Relaxed structures: Pmc21 AlInN2(010) [wurtzite (10-10)] on Fd-3m Si(100)

5 cells of AlInN2(010) on 6 of Si(100), with [001] along [001]; the film is strained by +1.2% and −0.9% in the plane and +0.1% along its normal. The learned potential PET-MAD placed the film on the substrate, for up to three pairs of terminations. DFT then relaxed up to 6 Å on each side of the interface, with the rest of the substrate held and the rest of the film rigid, and the same atoms of each slab alone.

The interface (40 Al, 12 H, 40 In, 80 N and 102 Si atoms), relaxed in r2SCAN+rVV10:
274
Lattice="3.8403 3.8403 0 -11.5209 11.5209 0 0 0 60.48" pbc="T T F"
H -1.918 5.5 7.407
H 1.923 5.5 7.407
H -5.758 9.34 7.407
H -1.918 9.34 7.407
H -9.598 13.18 7.407
H -5.758 13.18 7.407
H -1.926 3.691 8.557
H 1.915 3.691 8.557
H -5.766 7.531 8.557
H -1.926 7.531 8.557
H -9.606 11.371 8.557
H -5.766 11.371 8.557
Si -1.92 2.223 8.78
Si 1.92 2.223 8.78
Si -5.761 6.063 8.78
Si -1.92 6.063 8.78
Si -9.601 9.904 8.78
Si -5.761 9.904 8.78
Si -0.001 1.895 10.072
Si -3.842 5.736 10.072
Si -0.001 5.736 10.072
Si -7.682 9.576 10.072
Si -3.842 9.576 10.072
Si -7.682 13.416 10.072
Si 0 3.818 11.428
Si -3.84 7.658 11.428
Si 0 7.658 11.428
Si -7.68 11.498 11.428
Si -3.84 11.498 11.428
Si -7.68 15.339 11.428
Si -1.92 3.842 12.784
Si 1.92 3.842 12.784
Si -5.761 7.683 12.784
Si -1.92 7.683 12.784
Si -9.601 11.523 12.784
Si -5.761 11.523 12.784
Si -1.92 1.92 14.139
Si 1.92 1.92 14.139
Si -5.76 5.76 14.139
Si -1.92 5.76 14.139
Si -9.601 9.601 14.139
Si -5.76 9.601 14.139
Si 0 1.92 15.496
Si -3.84 5.76 15.496
Si 0 5.76 15.496
Si -7.681 9.601 15.496
Si -3.84 9.601 15.496
Si -7.681 13.441 15.496
Si 0 0 16.854
Si -3.84 3.84 16.854
Si 0 3.84 16.854
Si -7.681 7.681 16.854
Si -3.84 7.681 16.854
Si -7.681 11.521 16.854
Si -1.92 3.84 18.212
Si 1.92 3.84 18.212
Si -5.76 7.681 18.212
Si -1.92 7.681 18.212
Si -9.601 11.521 18.212
Si -5.76 11.521 18.212
Si -1.92 1.92 19.57
Si 1.92 1.92 19.57
Si -5.76 5.76 19.57
Si -1.92 5.76 19.57
Si -9.601 9.601 19.57
Si -5.76 9.601 19.57
Si 0 1.92 20.927
Si -3.84 5.76 20.927
Si 0 5.76 20.927
Si -7.681 9.601 20.927
Si -3.84 9.601 20.927
Si -7.681 13.441 20.927
Si 0 0 22.285
Si -3.84 3.84 22.285
Si 0 3.84 22.285
Si -7.681 7.681 22.285
Si -3.84 7.681 22.285
Si -7.681 11.521 22.285
Si -1.92 3.84 23.643
Si 1.92 3.84 23.643
Si -5.76 7.681 23.643
Si -1.92 7.681 23.643
Si -9.601 11.521 23.643
Si -5.76 11.521 23.643
Si -1.92 1.92 25.001
Si 1.92 1.92 25.001
Si -5.76 5.76 25.001
Si -1.92 5.76 25.001
Si -9.601 9.601 25.001
Si -5.76 9.601 25.001
Si -3.853 5.689 26.343
Si 0.017 5.742 26.323
Si -3.85 9.667 26.287
Si -7.65 13.416 26.343
Si -7.693 9.655 26.417
Si -0.017 1.899 26.456
Si -3.847 7.712 27.504
Si 0.014 7.596 27.737
Si -3.928 11.534 27.72
Si -0.058 3.922 27.77
Si -7.623 11.595 27.838
Si -7.663 15.234 27.78
Si -5.74 7.648 28.821
Si -2.034 7.577 28.921
Si 1.901 3.791 29.103
Si -1.991 4.003 29.215
Si -9.562 11.577 29.206
Si -5.689 11.372 29.292
Si -5.421 5.705 30.035
Si -1.332 1.945 30.159
Si -2.982 5.954 30.404
Si -5.994 9.268 30.418
Si 1.133 1.913 30.457
Si -8.19 10.229 30.689
In -3.551 10.418 31.978
In -6.059 12.596 31.99
In 3.195 3.57 32.113
N -2.89 6.489 32.12
N -5.332 8.938 32.059
N 1.616 1.942 32.171
In 0.933 5.721 32.19
N -7.684 11.091 32.181
In -1.369 8.11 32.253
N -0.586 4.256 32.351
Al -4.484 7.328 33.012
Al -2.094 4.954 33.118
Al -6.858 9.577 33.134
Al -9.185 11.895 33.076
Al 0.089 2.748 33.162
N -8.146 8.195 33.217
N -10.472 10.502 33.2
N -3.485 3.668 33.288
N -5.79 6.03 33.343
N -1.152 1.353 33.409
N -3.907 7.921 34.704
N -1.627 5.608 34.827
N -6.249 10.159 34.787
N -8.557 12.449 34.753
N 0.725 3.256 34.869
Al -4.898 11.486 34.919
Al -7.212 13.779 34.918
Al 2.048 4.586 35.018
Al -0.265 6.911 34.976
Al -2.578 9.248 34.971
N 3.577 3.768 35.847
N 1.251 6.135 35.848
N -1.064 8.445 35.833
N -3.382 10.745 35.837
N -5.682 13.007 35.797
In 1.245 1.498 35.909
In -1.044 3.843 35.897
In -3.372 6.165 35.877
In -5.651 8.425 35.884
In -7.992 10.729 35.898
In 3.167 3.439 37.918
In 0.862 5.743 37.918
In -1.442 8.047 37.918
In -3.746 10.352 37.918
In -6.05 12.656 37.918
N 1.621 1.887 37.997
N -0.683 4.191 37.997
N -2.987 6.495 37.997
N -5.291 8.8 37.997
N -7.595 11.104 37.997
Al 0.094 2.667 38.867
Al -2.21 4.971 38.867
Al -4.514 7.275 38.867
Al -6.818 9.58 38.867
Al -9.123 11.884 38.867
N -1.245 1.336 39.02
N -3.549 3.64 39.02
N -5.853 5.944 39.02
N -8.157 8.249 39.02
N -10.461 10.553 39.02
N 0.679 3.257 40.557
N -1.625 5.561 40.557
N -3.929 7.866 40.557
N -6.234 10.17 40.557
N -8.538 12.474 40.557
Al 2.016 4.588 40.712
Al -0.288 6.893 40.712
Al -2.592 9.197 40.712
Al -4.897 11.501 40.712
Al -7.201 13.805 40.712
N 3.543 3.808 41.583
N 1.239 6.113 41.583
N -1.065 8.417 41.583
N -3.37 10.721 41.583
N -5.674 13.025 41.583
In 1.249 1.518 41.66
In -1.055 3.822 41.66
In -3.359 6.127 41.66
In -5.663 8.431 41.66
In -7.968 10.735 41.66
In 3.167 3.439 43.683
In 0.862 5.743 43.683
In -1.442 8.047 43.683
In -3.746 10.352 43.683
In -6.05 12.656 43.683
N 1.621 1.887 43.762
N -0.683 4.191 43.762
N -2.987 6.495 43.762
N -5.291 8.8 43.762
N -7.595 11.104 43.762
Al 0.094 2.667 44.633
Al -2.21 4.971 44.633
Al -4.514 7.275 44.633
Al -6.818 9.58 44.633
Al -9.123 11.884 44.633
N -1.245 1.336 44.785
N -3.549 3.64 44.785
N -5.853 5.944 44.785
N -8.157 8.249 44.785
N -10.461 10.553 44.785
N 0.679 3.257 46.322
N -1.625 5.561 46.322
N -3.929 7.866 46.322
N -6.234 10.17 46.322
N -8.538 12.474 46.322
Al 2.016 4.588 46.478
Al -0.288 6.893 46.478
Al -2.592 9.197 46.478
Al -4.897 11.501 46.478
Al -7.201 13.805 46.478
N 3.543 3.808 47.348
N 1.239 6.113 47.348
N -1.065 8.417 47.348
N -3.37 10.721 47.348
N -5.674 13.025 47.348
In 1.249 1.518 47.425
In -1.055 3.822 47.425
In -3.359 6.127 47.425
In -5.663 8.431 47.425
In -7.968 10.735 47.425
N 1.632 1.898 49.512
In 3.183 3.449 49.453
N -0.672 4.202 49.512
In 0.878 5.753 49.453
N -2.976 6.506 49.512
In -1.426 8.058 49.453
N -5.28 8.81 49.512
In -3.73 10.362 49.453
N -7.584 11.114 49.512
In -6.034 12.666 49.453
Al 0.094 2.663 50.334
Al -2.211 4.967 50.334
Al -4.515 7.271 50.334
Al -6.819 9.575 50.334
Al -9.123 11.879 50.334
N -1.237 1.335 50.552
N -3.541 3.639 50.552
N -5.845 5.943 50.552
N -8.149 8.247 50.552
N -10.453 10.551 50.552
N 0.679 3.245 52.071
N -1.626 5.549 52.071
N -3.93 7.853 52.071
N -6.234 10.158 52.071
N -8.538 12.462 52.071
Al 2.013 4.581 52.315
Al -0.292 6.885 52.315
Al -2.596 9.189 52.315
Al -4.9 11.493 52.315
Al -7.204 13.798 52.315
In 1.112 1.372 52.93
In -1.192 3.676 52.93
In -3.496 5.981 52.93
In -5.801 8.285 52.93
In -8.105 10.589 52.93
N 3.512 3.777 53.102
N 1.208 6.082 53.102
N -1.096 8.386 53.102
N -3.4 10.69 53.102
N -5.705 12.994 53.102

The strained slab of Pmc21 AlInN2(010) [wurtzite (10-10)] alone (40 Al, 40 In and 80 N atoms), relaxed in r2SCAN+rVV10:
160
Lattice="3.8403 3.8403 0 -11.5209 11.5209 0 0 0 34.56" pbc="T T F"
N 1.598 1.874 6.852
N -0.706 4.178 6.852
N -3.01 6.482 6.853
N -5.314 8.786 6.852
N -7.618 11.09 6.852
In 3.042 3.317 6.995
In 0.738 5.621 6.995
In -1.566 7.926 6.995
In -3.87 10.23 6.995
In -6.175 12.534 6.995
Al 0.098 2.678 7.628
Al -2.206 4.982 7.628
Al -4.51 7.286 7.628
Al -6.814 9.59 7.628
Al -9.118 11.894 7.628
N -1.238 1.342 7.874
N -3.542 3.646 7.874
N -5.846 5.95 7.874
N -8.15 8.254 7.873
N -10.454 10.558 7.873
N 0.687 3.267 9.399
N -1.617 5.571 9.399
N -3.921 7.875 9.399
N -6.225 10.179 9.399
N -8.529 12.484 9.399
Al 2.015 4.595 9.604
Al -0.289 6.899 9.604
Al -2.593 9.203 9.604
Al -4.897 11.508 9.604
Al -7.202 13.812 9.604
N 3.555 3.831 10.434
N 1.251 6.135 10.434
N -1.054 8.439 10.434
N -3.358 10.743 10.434
N -5.662 13.047 10.434
In 1.265 1.54 10.49
In -1.039 3.844 10.49
In -3.344 6.148 10.49
In -5.648 8.453 10.49
In -7.952 10.757 10.49
In 3.172 3.452 12.527
In 0.868 5.756 12.527
In -1.436 8.06 12.527
In -3.74 10.365 12.527
In -6.045 12.669 12.527
N 1.627 1.9 12.606
N -0.677 4.204 12.606
N -2.981 6.508 12.606
N -5.285 8.813 12.606
N -7.59 11.117 12.606
Al 0.1 2.68 13.476
Al -2.204 4.984 13.476
Al -4.509 7.288 13.476
Al -6.813 9.593 13.476
Al -9.117 11.897 13.476
N -1.239 1.349 13.629
N -3.543 3.653 13.629
N -5.848 5.957 13.629
N -8.152 8.262 13.629
N -10.456 10.566 13.629
N 0.684 3.27 15.166
N -1.62 5.574 15.166
N -3.924 7.879 15.166
N -6.228 10.183 15.166
N -8.532 12.487 15.166
Al 2.022 4.601 15.321
Al -0.283 6.906 15.321
Al -2.587 9.21 15.321
Al -4.891 11.514 15.321
Al -7.195 13.818 15.321
N 3.549 3.821 16.192
N 1.244 6.126 16.192
N -1.06 8.43 16.192
N -3.364 10.734 16.192
N -5.668 13.038 16.192
In 1.255 1.531 16.269
In -1.05 3.835 16.269
In -3.354 6.139 16.269
In -5.658 8.444 16.269
In -7.962 10.748 16.269
In 3.172 3.452 18.292
In 0.868 5.756 18.292
In -1.436 8.06 18.292
In -3.74 10.365 18.292
In -6.045 12.669 18.292
N 1.627 1.9 18.371
N -0.677 4.204 18.371
N -2.981 6.508 18.371
N -5.285 8.813 18.371
N -7.59 11.117 18.371
Al 0.1 2.68 19.241
Al -2.204 4.984 19.241
Al -4.509 7.288 19.241
Al -6.813 9.593 19.241
Al -9.117 11.897 19.241
N -1.239 1.349 19.394
N -3.543 3.653 19.394
N -5.848 5.957 19.394
N -8.152 8.262 19.394
N -10.456 10.566 19.394
N 0.684 3.27 20.931
N -1.62 5.574 20.931
N -3.924 7.879 20.931
N -6.228 10.183 20.931
N -8.532 12.487 20.931
Al 2.022 4.601 21.086
Al -0.283 6.906 21.086
Al -2.587 9.21 21.086
Al -4.891 11.514 21.086
Al -7.195 13.818 21.086
In 1.255 1.531 22.034
In -1.05 3.835 22.034
N 3.549 3.821 21.957
In -3.354 6.139 22.034
N 1.244 6.126 21.957
In -5.658 8.444 22.034
N -1.06 8.43 21.957
In -7.962 10.748 22.034
N -3.364 10.734 21.957
N -5.668 13.038 21.957
N 1.638 1.911 24.12
In 3.188 3.462 24.061
N -0.666 4.215 24.12
In 0.884 5.766 24.061
N -2.97 6.519 24.12
In -1.42 8.071 24.061
N -5.275 8.823 24.12
In -3.724 10.375 24.061
N -7.579 11.127 24.12
In -6.029 12.679 24.061
Al 0.099 2.676 24.942
Al -2.205 4.98 24.942
Al -4.509 7.284 24.942
Al -6.814 9.588 24.942
Al -9.118 11.892 24.942
N -1.231 1.347 25.161
N -3.535 3.652 25.161
N -5.84 5.956 25.161
N -8.144 8.26 25.161
N -10.448 10.564 25.161
N 0.684 3.258 26.68
N -1.62 5.562 26.68
N -3.924 7.866 26.68
N -6.229 10.171 26.68
N -8.533 12.475 26.68
Al 2.018 4.594 26.924
Al -0.286 6.898 26.924
Al -2.59 9.202 26.924
Al -4.895 11.506 26.924
Al -7.199 13.811 26.924
In 1.118 1.385 27.539
In -1.187 3.689 27.539
In -3.491 5.994 27.539
In -5.795 8.298 27.539
In -8.099 10.602 27.539
N 3.518 3.79 27.711
N 1.214 6.095 27.711
N -1.091 8.399 27.711
N -3.395 10.703 27.711
N -5.699 13.007 27.711
